Relaxed structures: Pbam Bi2Al4O9(100) on F-43m LiAlGe(110)

1 cell of Bi2Al4O9(100) on 2 of LiAlGe(110), with [001] along [001]; the film is strained by +4.8% and +3.9% in the plane and −3.2% along its normal. The learned potential PET-MAD placed the film on the substrate, for up to three pairs of terminations. DFT then relaxed up to 6 Å on each side of the interface, with the rest of the substrate held and the rest of the film rigid, and the same atoms of each slab alone.

The interface (42 Al, 10 Bi, 22 Ge, 22 Li and 45 O atoms), relaxed in r2SCAN+rVV10:
141
Lattice="0 5.9513 0 -8.4164 0 0 0 0 56" pbc="T T F"
Li -4.209 5.789 6.85
Li -0.001 5.789 6.85
Ge -6.313 1.437 7.071
Ge -2.105 1.437 7.071
Al -4.209 2.587 7.631
Al 0 2.587 7.631
Al -6.312 0.063 9.216
Al -2.104 0.063 9.216
Li -6.312 3.006 9.316
Li -2.104 3.006 9.316
Ge -4.208 4.513 9.257
Ge 0 4.513 9.257
Ge -6.312 1.478 11.4
Ge -2.104 1.478 11.4
Al -4.208 2.965 11.373
Al 0 2.965 11.373
Li -4.208 5.945 11.383
Li 0.001 5.945 11.383
Al -6.312 0 13.483
Al -2.104 0 13.483
Li -6.312 2.976 13.483
Li -2.104 2.976 13.483
Ge -4.208 4.463 13.483
Ge 0 4.463 13.483
Li -4.208 0 15.587
Li 0 0 15.587
Ge -6.312 1.488 15.587
Ge -2.104 1.488 15.587
Al -4.208 2.976 15.587
Al 0 2.976 15.587
Al -6.312 0 17.691
Al -2.104 0 17.691
Li -6.312 2.976 17.691
Li -2.104 2.976 17.691
Ge -4.208 4.463 17.691
Ge 0 4.463 17.691
Li -4.208 0 19.796
Li 0 0 19.796
Ge -6.312 1.488 19.796
Ge -2.104 1.488 19.796
Al -4.208 2.976 19.796
Al 0 2.976 19.796
Al -6.312 0 21.9
Al -2.104 0 21.9
Li -6.312 2.976 21.9
Li -2.104 2.976 21.9
Ge -4.208 4.463 21.9
Ge 0 4.463 21.9
Li -4.217 0.007 24.013
Ge -6.315 1.488 23.977
Ge -2.108 1.48 24.009
Al -8.411 2.937 24
Li -0.003 5.936 24.025
Al -4.213 2.993 24.075
Al -6.291 0.001 26.094
Li -6.207 2.887 26.147
Ge -8.387 4.418 26.08
Li -2.228 2.942 26.216
Ge -4.233 4.515 26.197
Al -2.112 5.892 26.152
Al -8.398 2.738 28.018
Ge -1.938 1.309 28.206
Ge -6.274 1.33 28.313
Li -0.013 5.77 28.275
Al -3.92 1.959 29.349
Bi -6.093 4.211 29.278
O -3.929 3.505 30.304
Li -2.7 5.161 30.381
O -3.957 0.929 30.781
Al -7.199 1.159 30.931
O -6.3 2.678 31.132
O -6.285 5.611 31.234
O -0.329 1.085 31.685
Al -4.472 2.606 31.891
Al -4.609 5.826 32.091
O -2.756 2.567 32.737
O -2.77 5.644 32.685
Al -1.645 1.141 32.842
O -4.924 4.173 32.854
O -5.181 1.286 32.998
Bi -7.212 4.126 33.017
Bi -2.92 4.099 34.251
O -0.779 4.137 34.445
O -0.937 1.156 34.473
Al -5.894 1.194 34.598
O -6.925 5.655 34.626
O -6.941 2.65 34.667
O -4.449 1.162 35.558
Al -0.242 2.565 35.554
Al -0.237 5.702 35.551
O -1.981 2.632 36.476
O -1.972 5.656 36.476
O -7.935 1.153 36.581
Al -3.063 1.169 36.622
O -8.111 4.122 36.65
Bi -5.933 4.151 36.793
Bi -1.724 4.151 38.039
Al -7.272 1.161 38.213
O -3.907 4.123 38.174
O -3.734 1.162 38.251
O -6.184 2.62 38.349
O -6.183 5.649 38.354
O -0.24 1.159 39.282
Al -4.452 2.574 39.278
Al -4.447 5.704 39.283
O -2.724 2.61 40.214
O -2.708 5.64 40.206
O -5.168 1.171 40.305
Al -1.626 1.152 40.346
O -5 4.149 40.381
Bi -7.173 4.129 40.521
Bi -2.97 4.122 41.767
Al -5.831 1.163 41.938
O -0.788 4.145 41.905
O -0.964 1.161 41.978
O -6.923 2.625 42.076
O -6.916 5.654 42.082
O -4.449 1.162 43.01
Al -0.242 2.565 43.006
Al -0.237 5.702 43.002
O -1.998 2.638 43.894
O -1.996 5.634 43.895
O -7.966 1.16 44.035
Al -3.04 1.159 44.032
O -8.161 4.134 44.115
Bi -5.982 4.139 44.307
Bi -1.775 4.138 45.452
Al -7.362 1.163 45.701
O -4.024 4.136 45.738
O -3.415 1.159 45.779
O -6.232 2.588 45.795
O -6.23 5.69 45.793
O -0.444 1.155 46.613
Al -4.711 2.623 46.853
Al -4.708 5.654 46.854
Al -2.096 1.159 47.068
O -5.042 1.163 47.77
O -2.643 2.682 47.774
O -2.649 5.593 47.778
O -4.961 4.137 48.014
Bi -3.221 4.134 49.116

The strained slab of Pbam Bi2Al4O9(100) alone (20 Al, 10 Bi and 45 O atoms), relaxed in r2SCAN+rVV10:
75
Lattice="0 5.9513 0 -8.4164 0 0 0 0 33.6" pbc="T T F"
Bi -5.825 4.116 6.981
O -6.588 5.851 7.657
O -3.971 1.609 8.285
O -4.146 4.534 8.253
O -6.629 2.837 8.379
Al -6.934 1.143 8.837
Al -4.171 0.154 9.19
Al -3.91 3.027 9.254
O -0.107 1.04 9.444
O -5.662 0.669 10.159
O -2.433 2.787 10.236
O -2.788 5.885 10.309
Al -1.509 1.233 10.404
O -4.881 3.653 10.62
Bi -7.021 4.146 10.629
Bi -2.886 4.241 11.833
Al -5.856 1.104 11.98
O -0.729 4.176 11.952
O -0.95 1.155 12.057
O -6.956 2.547 12.089
O -6.86 5.587 12.29
O -4.449 1.152 13.06
Al -0.241 2.555 13.056
Al -0.237 5.691 13.053
O -1.981 2.622 13.978
O -1.972 5.646 13.978
O -7.934 1.142 14.083
Al -3.063 1.158 14.124
O -8.111 4.112 14.152
Bi -5.932 4.14 14.295
Bi -1.724 4.14 15.541
Al -7.272 1.151 15.715
O -3.906 4.113 15.676
O -3.734 1.152 15.753
O -6.183 2.61 15.851
O -6.183 5.639 15.856
O -0.239 1.149 16.784
Al -4.452 2.563 16.78
Al -4.446 5.694 16.785
O -2.723 2.6 17.716
O -2.708 5.63 17.708
Al -1.626 1.141 17.848
O -5.167 1.161 17.807
O -4.999 4.138 17.883
Bi -7.173 4.119 18.023
Bi -2.97 4.111 19.269
Al -5.831 1.153 19.44
O -0.787 4.135 19.407
O -0.963 1.151 19.48
O -6.922 2.615 19.578
O -6.916 5.643 19.584
O -4.449 1.152 20.512
Al -0.241 2.555 20.508
Al -0.237 5.691 20.504
O -1.998 2.627 21.396
O -1.996 5.623 21.397
Al -3.039 1.148 21.534
O -7.965 1.15 21.537
O -8.16 4.123 21.617
Bi -5.982 4.128 21.809
Bi -1.774 4.128 22.954
Al -7.362 1.152 23.203
O -4.024 4.125 23.24
O -3.414 1.149 23.281
O -6.232 2.577 23.297
O -6.23 5.68 23.295
O -0.444 1.145 24.115
Al -4.711 2.612 24.355
Al -4.707 5.644 24.356
Al -2.096 1.149 24.57
O -5.042 1.153 25.272
O -2.642 2.671 25.276
O -2.649 5.582 25.28
O -4.961 4.127 25.516
Bi -3.221 4.123 26.618
